Relaxed structures from a DFT study of an O vacancy holding one H in amorphous In-Ga oxide (In:Ga = 2:1)

They can include metastable forms and reference structures, such as a clean host or a free molecule. Learned potentials proposed many of the starting structures, and made any amorphous part.

A periodic cell (Ga24HIn48O107, charge +1), relaxed in r2SCAN:
180
Lattice="13.1454 0 0 0 13.1454 0 0 0 13.1454" pbc="T T T"
In 7.526 0.867 0.131
Ga 4.745 2.696 0.088
Ga 10.729 2.607 0.196
O 11.851 5.964 0.298
O 4.695 6.54 0.508
O 9.717 8.171 0.5
O 11.231 10.745 0.619
O 3.343 11.685 0.584
In 12.052 12.704 0.627
O 2.299 8.653 0.781
O 5.874 12.743 0.823
O 8.934 12.671 0.765
O 7.098 5.354 0.946
O 1.481 5.67 0.883
O 7.255 9.749 0.904
O 0.609 0.901 1.003
O 3.738 1.177 1.007
O 9.016 2.203 1.013
In 9.172 10.618 1.021
O 6.304 2.353 1.087
In 7.857 7.383 1.145
O 3.683 3.841 1.171
In 13.026 4.468 1.424
In 5.427 10.813 1.408
Ga 12.532 9.777 1.685
O 0.966 10.913 1.763
O 11.447 3.051 1.949
In 10.867 6.86 1.876
In 2.278 12.992 1.915
In 7.873 3.742 2.066
O 12.803 7.937 2.061
In 5.304 5.815 2.436
O 4.4 9.352 2.412
In 5.323 1.003 2.531
O 11.402 0.044 2.6
In 9.203 0.618 2.627
O 9.292 5.481 2.58
Ga 2.896 3.687 2.793
In 2.371 9.556 2.773
In 12.854 1.657 2.878
O 6.754 7.347 2.85
O 1.09 3.365 2.965
O 9.292 11.369 3.004
O 12.168 5.532 3.177
O 6.238 4.173 3.308
O 9.921 8.093 3.269
O 11.866 10.184 3.415
O 3.89 12.778 3.506
O 7.108 0.717 3.567
O 8.981 2.722 3.645
O 3.599 5.207 3.569
O 6.177 11.061 3.613
O 1.287 0.448 3.711
O 3.963 2.402 3.748
Ga 0.271 6.892 3.679
In 10.549 4.099 3.783
O 1.872 7.895 3.878
Ga 10.957 11.757 3.955
In 5.704 8.849 4.063
In 8.559 6.891 4.347
O 1.574 10.617 4.514
O 11.992 2.591 4.608
Ga 10.888 8.956 4.603
In 8.072 10.98 4.613
O 9.623 0.19 4.737
Ga 4.728 11.606 4.69
O 4.748 7.157 4.782
O 1.233 5.704 4.86
O 7.648 8.866 4.918
Ga 0.842 12.22 4.905
In 5.159 3.789 5
Ga 2.961 6.513 4.995
O 12.433 7.826 5.061
In 8.029 1.663 5.219
In 3.175 1.164 5.263
In 0.398 3.889 5.27
O 4.281 9.951 5.275
O 12.211 12.44 5.285
O 9.827 5.263 5.429
O 10.179 10.568 5.37
O 7.182 5.888 5.488
In 1.052 9.004 5.74
In 11.175 1.062 5.929
O 9.9 7.972 6.027
O 1.839 2.716 6.212
O 6.853 3.142 6.16
O 4.082 5.222 6.247
O 4.498 12.677 6.217
Ga 5.657 6.484 6.327
O 1.797 13.008 6.339
In 11.341 6.494 6.434
O 2.513 7.722 6.512
O 4.466 2.338 6.558
O 7.404 10.946 6.565
O 9.598 2.394 6.746
O 12.32 4.71 6.759
In 8.187 4.618 6.851
In 8.229 8.98 7.039
O 12.677 9.861 7.028
O 7.399 0.781 7.208
O 5.9 8.178 7.154
In 3.973 9.122 7.188
In 10.963 11.01 7.282
O 12.324 1.855 7.468
O 2.16 10.404 7.49
Ga 3.14 12.037 7.486
In 3.102 3.923 7.573
O 10.422 12.96 7.66
Ga 5.981 2.151 7.76
In 6.306 12.128 7.792
In 1.048 1.295 7.866
O 6.352 5.57 7.883
Ga 9.08 1.026 7.998
In 11.233 3.526 8.131
O 4.567 11.039 8.304
O 9.489 10.114 8.428
O 9.512 4.769 8.487
O 11.31 6.96 8.506
Ga 0.656 10.024 8.502
O 8.245 7.563 8.645
O 2.525 0.044 8.838
O 7.166 3.174 8.929
O 2.083 5.338 8.916
O 5.407 0.743 9
O 1.995 2.716 9.015
O 4.574 3.342 8.992
Ga 9.623 6.507 9.152
In 6.172 7.605 9.17
O 3.966 8.384 9.229
Ga 5.904 4.54 9.343
O 0.73 8.376 9.296
O 9.888 1.907 9.447
O 12.944 11.222 9.547
O 7.607 12.187 9.543
In 2.393 7.182 9.741
O 12.398 3.995 9.828
Ga 1.085 4.139 9.923
Ga 12.325 7.571 9.908
O 6.349 9.516 10
Ga 8.965 10.967 9.974
In 3.647 1.735 10.102
O 0.057 1.02 10.291
O 5.524 6.043 10.345
In 4.383 10.3 10.338
In 11.187 0.599 10.449
Ga 6.368 0.165 10.529
In 1.328 12.419 10.471
In 8.5 3.059 10.612
O 10.447 11.853 10.703
O 11.167 8.702 10.811
O 2.407 10.636 10.894
O 9.924 6.385 10.966
O 0.018 6.395 11.062
H 7.47 4.446 11.221
O 7.718 1.197 11.279
O 5.228 12.04 11.33
In 11.928 10.498 11.45
O 1.894 3.633 11.524
O 8.838 9.848 11.524
O 2.522 0.636 11.636
In 11.564 4.98 11.562
O 5.015 1.437 11.766
O 2.712 7.026 11.809
Ga 9.619 8.062 11.753
O 10.012 3.609 11.94
O 4.781 4.102 12.003
In 6.831 9.382 11.979
In 0.784 1.896 12.179
In 6.238 5.61 12.248
O 7.522 7.412 12.18
O 0.178 11.915 12.25
O 11.252 1 12.533
O 4.775 9.436 12.48
In 2.997 5.053 12.699
Ga 4.226 13.056 12.673
O 12.568 3.378 12.779
O 13.113 9.239 12.799
In 1.754 10.463 12.886
In 0.551 7.267 13.065
Ga 3.783 8.011 13.081

A periodic cell (Ga24HIn48O107, charge +1), relaxed in HSE06:
180
Lattice="13.1454 0 0 0 13.1454 0 0 0 13.1454" pbc="T T T"
Ga 4.676 2.679 0.104
In 7.478 0.84 0.169
Ga 10.683 2.624 0.211
O 11.848 5.987 0.279
O 9.726 8.126 0.477
O 4.626 6.497 0.58
O 11.206 10.761 0.646
O 3.319 11.678 0.576
In 12.03 12.72 0.624
O 2.301 8.667 0.775
O 7.267 9.89 0.835
O 5.845 12.728 0.836
O 8.908 12.692 0.818
O 1.431 5.705 0.878
O 0.579 0.913 0.993
O 3.713 1.11 1.037
O 8.962 2.208 1.031
O 6.996 5.203 0.968
O 6.226 2.316 1.114
O 3.454 3.695 1.102
In 9.155 10.653 1.09
In 8.017 7.043 1.165
In 5.394 10.768 1.287
In 13.006 4.483 1.412
Ga 12.536 9.812 1.691
O 0.979 10.919 1.768
O 11.416 3.081 1.949
In 10.926 6.931 1.875
In 2.242 12.978 1.904
In 7.747 3.648 2.104
O 12.819 7.976 2.072
O 4.396 9.419 2.446
In 5.295 0.933 2.536
O 9.262 5.617 2.473
In 5.302 5.922 2.548
O 11.393 0.068 2.594
In 9.2 0.637 2.635
Ga 2.864 3.679 2.798
O 6.812 7.406 2.784
In 2.368 9.559 2.764
In 12.84 1.674 2.872
O 1.048 3.382 2.981
O 12.157 5.564 3.15
O 9.296 11.397 3.053
O 9.971 8.145 3.277
O 6.192 4.231 3.362
O 11.888 10.227 3.424
O 7.113 0.81 3.547
O 3.537 5.231 3.499
O 3.876 12.792 3.577
O 1.261 0.436 3.675
O 8.959 2.806 3.654
In 10.541 4.142 3.726
Ga 0.277 6.904 3.68
O 6.202 11.083 3.662
O 3.945 2.411 3.757
O 1.876 7.901 3.858
In 5.728 8.875 4.044
Ga 10.97 11.788 3.96
In 8.586 6.962 4.325
O 1.584 10.618 4.515
O 11.989 2.617 4.596
Ga 10.928 8.993 4.61
In 8.078 10.965 4.638
O 9.639 0.265 4.726
O 4.787 7.118 4.668
Ga 4.74 11.588 4.711
O 1.222 5.713 4.852
Ga 2.962 6.516 4.94
O 7.652 8.874 4.937
Ga 0.856 12.228 4.893
In 5.16 3.735 5.021
O 12.458 7.847 5.067
In 8.056 1.686 5.221
In 3.217 1.146 5.265
In 0.406 3.894 5.259
O 9.849 5.312 5.346
O 4.32 9.932 5.3
O 12.228 12.476 5.273
O 10.203 10.596 5.38
O 7.228 5.951 5.469
In 1.074 9.011 5.734
In 11.204 1.092 5.925
O 9.93 7.997 6.019
O 1.87 2.745 6.208
O 6.888 3.147 6.164
O 4.097 5.209 6.201
Ga 5.664 6.472 6.279
O 4.528 12.65 6.254
O 1.832 13.024 6.314
In 11.347 6.501 6.409
O 2.546 7.732 6.457
O 4.502 2.314 6.559
O 7.446 10.933 6.598
O 12.316 4.723 6.728
O 9.637 2.411 6.756
In 8.203 4.661 6.791
In 8.284 8.986 7.039
O 12.712 9.905 7.024
O 5.849 8.132 7.143
O 7.427 0.776 7.219
In 3.972 9.12 7.204
In 10.987 11.032 7.278
O 12.357 1.873 7.468
O 2.186 10.412 7.495
Ga 3.168 12.034 7.513
In 3.131 3.937 7.575
O 10.44 12.975 7.627
In 1.091 1.324 7.809
Ga 6.018 2.133 7.772
O 6.363 5.535 7.832
In 6.32 12.113 7.792
Ga 9.114 1.048 7.988
In 11.246 3.548 8.103
O 4.59 11.03 8.342
O 9.546 4.826 8.379
O 9.538 10.116 8.419
O 11.32 6.992 8.474
Ga 0.684 10.027 8.503
O 8.238 7.565 8.606
O 2.503 0.05 8.83
O 7.191 3.146 8.944
O 2.094 5.335 8.906
O 5.427 0.731 9.013
O 2.013 2.713 9.012
O 4.595 3.335 8.978
Ga 9.635 6.53 9.117
In 6.166 7.583 9.143
O 3.955 8.373 9.233
Ga 5.95 4.521 9.308
O 0.764 8.359 9.256
O 9.858 1.88 9.485
O 12.988 11.21 9.57
O 7.579 12.104 9.566
O 12.388 4.027 9.801
In 2.405 7.165 9.753
Ga 1.079 4.136 9.898
Ga 12.361 7.559 9.867
Ga 8.977 10.923 9.973
In 3.667 1.728 10.094
O 6.318 9.425 10.085
O 5.597 6.005 10.321
O 0.017 1.016 10.373
In 4.401 10.277 10.374
Ga 6.368 0.099 10.533
In 11.155 0.607 10.509
In 1.326 12.443 10.486
In 8.454 2.992 10.676
O 10.449 11.837 10.706
O 11.261 8.71 10.804
O 9.948 6.409 10.928
O 2.427 10.66 10.913
O 0.019 6.4 11.053
O 7.683 1.133 11.321
H 7.403 4.343 11.277
O 5.182 12.047 11.338
O 8.848 9.728 11.442
In 11.956 10.518 11.438
O 1.829 3.665 11.519
O 2.51 0.66 11.625
In 11.565 4.973 11.559
O 4.974 1.45 11.786
O 2.728 7.017 11.809
Ga 9.751 8.072 11.75
O 10.001 3.614 11.934
O 4.703 4.104 12.037
In 6.88 9.234 12.032
In 0.785 1.922 12.191
In 6.139 5.581 12.285
O 7.448 7.275 12.3
O 0.171 11.917 12.27
O 4.804 9.405 12.544
O 11.161 0.996 12.575
In 2.933 5.046 12.723
Ga 4.191 13.062 12.672
O 12.536 3.375 12.792
O 13.106 9.258 12.822
In 1.751 10.461 12.884
In 0.528 7.285 13.047
Ga 3.778 7.984 13.106

A periodic cell (Ga24HIn48O107, charge -1), relaxed in r2SCAN:
180
Lattice="13.1454 0 0 0 13.1454 0 0 0 13.1454" pbc="T T T"
In 7.577 0.822 0.116
Ga 10.731 2.615 0.232
O 11.897 6.016 0.314
O 3.358 11.697 0.546
O 4.521 6.564 0.63
O 9.822 8.263 0.608
In 12.044 12.733 0.618
O 11.254 10.77 0.658
O 7.018 5.246 0.847
O 2.314 8.719 0.787
O 8.941 12.605 0.785
O 5.88 12.761 0.781
O 1.534 5.705 0.873
O 7.244 9.746 0.876
O 0.617 0.898 0.987
O 3.706 1.175 1.007
O 6.329 2.368 0.996
O 3.809 3.856 1.004
O 9.026 2.147 1.055
In 9.18 10.543 1.06
In 5.402 10.786 1.219
In 8.059 7.107 1.263
In 13.085 4.492 1.395
Ga 12.55 9.822 1.721
O 0.989 10.954 1.785
In 10.968 6.931 1.937
In 2.282 12.98 1.909
O 11.469 3.08 1.96
In 7.856 3.706 2.061
O 12.867 7.996 2.113
O 9.287 5.559 2.383
In 5.305 5.814 2.389
O 4.413 9.457 2.433
In 5.321 0.982 2.452
O 11.428 0.053 2.606
In 9.202 0.577 2.624
Ga 2.957 3.635 2.636
O 1.163 3.321 2.788
In 2.377 9.568 2.776
In 12.886 1.674 2.874
O 6.836 7.281 2.884
O 9.295 11.33 3.046
O 12.234 5.549 3.14
O 6.303 4.267 3.372
O 9.957 8.071 3.379
O 7.129 0.847 3.473
O 3.603 5.116 3.535
O 11.889 10.212 3.465
O 3.915 12.737 3.501
O 3.979 2.365 3.632
O 9.01 2.805 3.643
O 1.312 0.444 3.722
In 10.612 4.121 3.744
Ga 0.299 6.897 3.703
O 6.258 11.045 3.679
O 1.919 7.875 3.864
In 5.757 8.852 3.979
Ga 10.956 11.787 3.984
In 8.581 6.858 4.499
O 1.594 10.616 4.533
O 12.066 2.606 4.617
O 4.78 7.105 4.621
O 9.665 0.229 4.703
Ga 10.93 8.975 4.678
In 8.116 10.862 4.686
Ga 4.746 11.532 4.67
O 1.251 5.677 4.862
Ga 2.968 6.504 4.906
Ga 0.839 12.221 4.923
In 5.125 3.697 4.967
O 7.619 8.754 5.016
O 12.485 7.83 5.103
In 3.208 1.113 5.189
In 8.055 1.727 5.19
O 9.966 5.405 5.233
O 4.343 9.866 5.295
O 12.217 12.47 5.319
In 0.415 3.892 5.409
O 10.203 10.601 5.418
In 1.086 9.008 5.779
O 7.303 5.93 5.949
In 11.16 1.086 5.985
O 9.948 8.024 6.123
O 6.832 3.169 6.166
Ga 5.609 6.517 6.185
O 4.497 12.577 6.199
O 1.96 2.816 6.264
O 4.229 5.194 6.252
O 1.822 13.028 6.326
O 4.535 2.182 6.409
In 11.34 6.485 6.465
O 2.569 7.684 6.472
O 7.448 10.791 6.644
O 9.629 2.439 6.725
O 12.255 4.681 6.8
O 7.375 0.643 6.974
O 12.672 9.916 7.024
In 8.277 8.909 7.178
In 3.985 9.105 7.245
O 5.786 7.967 7.284
In 10.959 11.112 7.338
In 7.919 4.473 7.372
O 12.404 1.86 7.467
O 2.151 10.39 7.469
Ga 3.157 12.007 7.464
Ga 5.989 2.028 7.672
In 6.333 12.066 7.739
O 10.309 13.056 7.702
In 1.175 1.419 7.799
In 3.124 4.225 7.783
Ga 8.925 1.238 8.053
In 11.229 3.477 8.198
O 4.578 11.014 8.311
O 9.585 4.803 8.54
O 11.307 6.995 8.527
Ga 0.648 10.013 8.511
O 9.585 10.09 8.5
O 7.588 2.574 8.684
O 1.498 5.39 8.67
O 2.533 0.04 8.808
O 8.194 7.549 8.752
O 5.462 0.592 8.947
O 4.75 3.079 8.87
O 6.617 5.293 8.857
O 2.082 2.777 9.088
O 4.017 5.697 9.227
Ga 9.63 6.542 9.197
In 6.006 7.392 9.303
O 0.763 8.366 9.288
O 3.886 8.478 9.288
O 10.001 2.003 9.504
O 12.942 11.226 9.547
O 7.617 12.085 9.538
In 2.426 7.045 9.635
O 12.34 3.895 9.931
Ga 5.267 4.538 9.87
Ga 12.374 7.55 9.906
In 3.691 1.556 9.968
Ga 1.006 4.172 9.952
Ga 9.009 10.941 10.023
O 6.335 9.396 10.059
O 0.087 1.047 10.357
In 4.417 10.294 10.367
Ga 6.44 0.077 10.482
In 11.203 0.636 10.461
In 1.306 12.44 10.464
In 8.442 3.107 10.623
O 10.473 11.873 10.74
O 11.235 8.687 10.851
O 2.431 10.701 10.904
O 9.988 6.388 11.002
H 5.852 6.675 11.017
O 0.024 6.361 11.07
O 7.723 1.15 11.266
O 5.179 12.113 11.313
O 1.921 3.781 11.543
In 11.937 10.506 11.471
O 2.544 0.645 11.61
In 11.558 4.973 11.609
O 8.877 9.818 11.559
O 4.979 1.542 11.712
O 4.979 4.313 11.741
O 2.693 7.122 11.777
Ga 9.727 8.064 11.85
In 7.172 5.28 11.902
In 6.898 9.156 11.998
O 9.966 3.681 12.075
In 0.879 1.961 12.185
O 7.859 7.315 12.3
O 0.178 11.925 12.254
O 4.837 9.452 12.531
O 11.185 1.007 12.553
In 3.103 5.202 12.67
Ga 4.195 13.138 12.657
O 12.597 3.365 12.796
O 13.126 9.254 12.825
In 1.753 10.492 12.876
Ga 4.897 2.83 13.048
In 0.596 7.283 13.028
Ga 3.785 8.045 13.085

A periodic cell (Ga24HIn48O107, charge -1), relaxed in HSE06:
180
Lattice="13.1454 0 0 0 13.1454 0 0 0 13.1454" pbc="T T T"
In 7.559 0.824 0.142
Ga 10.715 2.617 0.25
O 11.87 6.008 0.313
O 3.342 11.697 0.536
O 4.49 6.545 0.646
O 9.798 8.251 0.612
In 12.049 12.727 0.628
O 11.237 10.773 0.669
O 7.015 5.223 0.847
O 1.498 5.716 0.84
O 2.333 8.726 0.775
O 7.237 9.819 0.822
O 8.906 12.618 0.835
O 5.863 12.763 0.787
O 0.611 0.886 0.98
O 3.687 1.14 1.042
O 6.309 2.367 0.996
O 3.76 3.811 0.959
O 9.004 2.16 1.078
In 9.166 10.566 1.096
In 5.363 10.777 1.132
In 8.066 7.06 1.262
In 13.072 4.494 1.387
Ga 12.545 9.82 1.715
O 0.994 10.936 1.785
In 10.956 6.932 1.937
In 2.274 12.97 1.906
O 11.465 3.079 1.967
In 7.829 3.701 2.086
O 12.84 7.996 2.112
In 5.313 0.973 2.45
O 9.278 5.572 2.38
In 5.296 5.856 2.414
O 4.415 9.557 2.476
O 11.431 0.061 2.602
In 9.201 0.595 2.634
Ga 2.962 3.633 2.623
O 1.168 3.312 2.726
O 6.824 7.322 2.85
In 2.378 9.563 2.763
In 12.895 1.684 2.867
O 12.228 5.553 3.12
O 9.299 11.324 3.074
O 6.278 4.294 3.374
O 9.963 8.07 3.388
O 7.129 0.907 3.463
O 3.577 5.142 3.489
O 11.889 10.219 3.459
O 3.932 12.755 3.548
O 3.984 2.382 3.638
O 1.307 0.432 3.694
O 9.004 2.847 3.663
In 10.62 4.128 3.739
Ga 0.282 6.9 3.697
O 1.904 7.875 3.835
O 6.296 11.051 3.757
In 5.763 8.874 3.984
Ga 10.967 11.797 3.976
In 8.598 6.873 4.519
O 1.592 10.613 4.529
O 12.096 2.625 4.615
O 4.776 7.109 4.587
O 9.68 0.267 4.689
Ga 10.943 8.981 4.667
In 8.138 10.835 4.715
Ga 4.764 11.525 4.69
O 1.24 5.673 4.842
Ga 2.953 6.514 4.862
Ga 0.855 12.228 4.912
In 5.147 3.678 4.974
O 7.617 8.739 5.036
O 12.49 7.837 5.107
In 3.263 1.09 5.177
In 8.073 1.733 5.195
O 10.003 5.439 5.203
O 4.363 9.862 5.319
O 12.233 12.485 5.301
In 0.416 3.908 5.446
O 10.224 10.607 5.42
In 1.082 9.019 5.769
O 7.3 5.92 5.936
In 11.183 1.092 5.98
O 9.963 8.036 6.122
O 6.853 3.162 6.175
O 4.242 5.172 6.227
Ga 5.602 6.512 6.15
O 4.52 12.558 6.228
O 1.984 2.855 6.273
O 1.856 13.049 6.299
O 4.572 2.155 6.39
O 2.561 7.698 6.43
In 11.34 6.492 6.47
O 9.66 2.43 6.729
O 7.487 10.78 6.678
O 12.252 4.695 6.815
O 7.391 0.636 6.984
O 12.695 9.941 7.03
In 8.328 8.918 7.192
In 3.973 9.095 7.247
O 5.736 7.925 7.285
In 10.975 11.119 7.328
In 7.891 4.483 7.391
O 12.434 1.872 7.455
O 2.162 10.4 7.476
Ga 3.175 12.006 7.481
Ga 6.006 2.011 7.677
In 6.347 12.052 7.744
O 10.324 13.053 7.663
In 1.21 1.435 7.751
In 3.131 4.236 7.779
Ga 8.947 1.235 8.042
In 11.229 3.47 8.193
O 4.592 11.012 8.328
O 9.596 4.82 8.481
O 11.298 7.014 8.524
Ga 0.666 10.005 8.518
O 9.624 10.101 8.501
O 7.602 2.568 8.686
O 1.518 5.377 8.69
O 8.194 7.546 8.729
O 2.514 0.043 8.803
O 4.744 3.075 8.861
O 6.634 5.285 8.888
O 5.47 0.587 8.958
O 2.085 2.765 9.081
O 4.031 5.703 9.193
Ga 9.627 6.537 9.189
In 6.006 7.384 9.289
O 0.763 8.349 9.277
O 3.858 8.486 9.281
O 9.998 1.979 9.514
In 2.433 7.038 9.633
O 12.974 11.205 9.575
O 7.613 12.057 9.553
O 12.331 3.907 9.92
Ga 1.001 4.146 9.944
Ga 5.258 4.538 9.86
Ga 12.368 7.551 9.904
In 3.689 1.549 9.961
Ga 9.028 10.936 10.022
O 6.304 9.366 10.075
O 0.059 1.037 10.435
In 4.41 10.289 10.367
Ga 6.437 0.048 10.489
In 11.186 0.652 10.53
In 1.299 12.449 10.481
In 8.424 3.073 10.638
O 10.485 11.873 10.743
O 11.253 8.685 10.875
O 2.439 10.719 10.921
O 9.986 6.393 10.99
H 5.856 6.662 11.001
O 13.137 6.366 11.08
O 7.693 1.134 11.294
O 5.167 12.113 11.327
O 1.902 3.775 11.54
O 8.873 9.781 11.517
In 11.945 10.505 11.469
O 2.54 0.653 11.603
In 11.548 4.961 11.61
O 4.948 1.555 11.717
O 4.981 4.329 11.726
O 2.696 7.093 11.76
In 7.176 5.269 11.905
Ga 9.733 8.06 11.856
In 6.909 9.132 11.99
O 9.971 3.655 12.061
In 0.886 1.967 12.208
O 7.847 7.294 12.314
O 0.172 11.907 12.27
O 4.841 9.417 12.53
O 11.136 0.988 12.604
Ga 4.176 0.012 12.662
In 3.073 5.191 12.676
O 12.585 3.356 12.803
O 13.125 9.252 12.842
In 1.749 10.483 12.876
Ga 4.918 2.862 13.023
In 0.553 7.278 13.018
Ga 3.772 8.014 13.06

A periodic cell (Ga24HIn48O107, charge +1), relaxed in r2SCAN:
180
Lattice="13.1454 0 0 0 13.1454 0 0 0 13.1454" pbc="T T T"
Ga 3.782 7.992 0.008
In 7.513 0.835 0.143
Ga 4.688 2.623 0.127
Ga 10.704 2.644 0.222
O 11.865 5.991 0.289
O 9.695 8.213 0.529
O 3.303 11.62 0.562
In 12.016 12.7 0.599
O 4.535 6.506 0.702
O 11.284 10.681 0.68
O 2.253 8.673 0.77
O 5.887 12.669 0.816
O 8.956 12.659 0.78
O 7.112 5.377 0.856
O 1.474 5.708 0.896
O 7.247 9.707 0.878
O 0.595 0.878 1.003
O 3.748 1.057 1.006
O 8.977 2.229 0.998
In 7.777 7.381 1.042
In 9.173 10.596 1.03
O 6.265 2.302 1.122
O 3.405 3.622 1.088
In 5.388 10.734 1.345
In 13.053 4.491 1.455
O 0.92 10.894 1.745
In 10.853 6.901 1.862
Ga 12.469 9.875 1.93
In 2.244 12.935 1.91
O 11.433 3.077 1.958
O 12.774 8.04 2.016
In 7.828 3.775 2.055
O 4.387 9.299 2.407
In 5.324 0.89 2.529
O 11.389 0.035 2.6
In 9.207 0.638 2.614
O 9.293 5.498 2.56
In 5.249 5.943 2.565
In 2.36 9.541 2.746
Ga 2.858 3.605 2.794
O 6.818 7.389 2.832
In 12.828 1.644 2.878
O 1.041 3.35 3.025
O 9.292 11.343 3.025
O 12.165 5.581 3.149
O 6.188 4.23 3.256
O 9.995 8.12 3.331
O 3.854 12.717 3.501
O 7.12 0.647 3.569
O 8.939 2.73 3.633
O 3.553 5.094 3.608
O 11.886 10.261 3.623
O 6.148 11.028 3.607
O 1.254 0.418 3.707
O 3.964 2.33 3.72
Ga 0.259 6.896 3.693
In 10.528 4.106 3.75
O 1.858 7.876 3.847
In 5.719 8.848 4.066
Ga 10.886 11.818 4.054
In 8.573 6.911 4.308
O 1.571 10.617 4.491
O 11.957 2.597 4.611
O 4.765 7.08 4.646
In 8.033 10.975 4.609
O 9.648 0.213 4.73
Ga 10.877 8.982 4.723
Ga 4.695 11.56 4.691
In 5.121 3.761 4.945
O 1.202 5.707 4.888
O 7.659 8.857 4.945
Ga 0.8 12.202 4.912
Ga 2.946 6.477 4.989
O 12.444 7.829 5.084
In 3.158 1.127 5.249
In 8.006 1.638 5.206
In 0.383 3.877 5.271
O 4.268 9.9 5.273
O 9.855 5.284 5.389
O 7.204 5.877 5.43
O 12.187 12.476 5.363
O 10.111 10.598 5.457
In 1.066 9.005 5.73
In 11.152 1.116 5.972
O 6.821 3.134 6.091
O 9.92 7.973 6.109
O 1.834 2.707 6.204
O 4.108 5.231 6.24
O 4.477 12.653 6.206
Ga 5.681 6.459 6.277
O 1.779 12.991 6.331
In 11.365 6.478 6.439
O 4.444 2.322 6.537
O 2.535 7.709 6.466
O 7.347 10.938 6.558
O 9.557 2.451 6.75
In 8.214 4.573 6.77
O 12.326 4.699 6.783
O 12.664 9.894 6.99
O 5.864 8.13 7.133
In 8.256 9.036 7.058
O 7.382 0.783 7.189
In 3.968 9.098 7.202
In 10.988 11.102 7.328
O 12.316 1.875 7.513
O 2.154 10.379 7.458
Ga 3.12 12.02 7.481
In 3.125 3.918 7.554
Ga 5.967 2.137 7.725
O 10.361 13.041 7.688
In 1.054 1.304 7.841
O 6.418 5.58 7.834
In 6.283 12.132 7.795
Ga 9.027 1.128 8.046
In 11.227 3.552 8.176
O 4.548 11.023 8.294
O 9.529 4.85 8.401
O 11.345 6.964 8.54
Ga 0.645 10.024 8.468
O 9.505 10.181 8.452
O 8.243 7.657 8.699
O 2.502 0.034 8.823
O 7.22 3.132 8.834
O 2.118 5.338 8.894
O 5.395 0.733 8.999
O 2.04 2.696 9
O 4.612 3.339 8.968
Ga 9.627 6.574 9.034
Ga 5.974 4.519 9.25
In 6.148 7.564 9.17
O 3.952 8.342 9.237
O 0.719 8.367 9.233
O 9.853 2.005 9.498
O 12.913 11.236 9.483
O 7.578 12.201 9.534
O 12.468 3.96 9.828
In 2.356 7.171 9.788
Ga 1.16 4.121 9.908
Ga 12.346 7.607 9.948
O 6.315 9.493 9.972
Ga 8.97 11.05 9.985
In 3.67 1.726 10.095
O 0.056 1.053 10.346
In 4.359 10.278 10.322
O 5.677 5.956 10.377
Ga 6.348 0.155 10.546
In 11.171 0.686 10.479
In 1.292 12.44 10.457
In 8.384 3.101 10.731
O 10.478 11.905 10.692
O 11.035 8.658 10.77
O 2.406 10.681 10.845
O 9.902 6.334 10.949
O 0.058 6.392 11.034
O 7.738 1.139 11.291
H 9.263 5.693 11.31
O 5.232 11.991 11.331
In 11.918 10.482 11.365
O 1.947 3.665 11.522
O 2.539 0.619 11.625
In 11.768 4.898 11.597
O 8.817 9.993 11.576
O 5.025 1.389 11.766
O 2.757 7.029 11.826
Ga 9.529 8.171 11.78
In 6.819 9.393 11.937
O 10.064 3.724 11.978
In 6.663 5.066 12.027
O 7.693 7.451 12.041
O 4.824 4.063 12.109
In 0.88 1.915 12.216
O 0.134 11.913 12.227
O 0.11 9.151 12.297
O 4.787 9.406 12.523
O 11.177 1.028 12.565
Ga 4.21 12.993 12.658
O 12.635 3.349 12.836
In 3.081 5.096 12.76
In 1.696 10.437 12.825
In 0.56 7.308 13.081
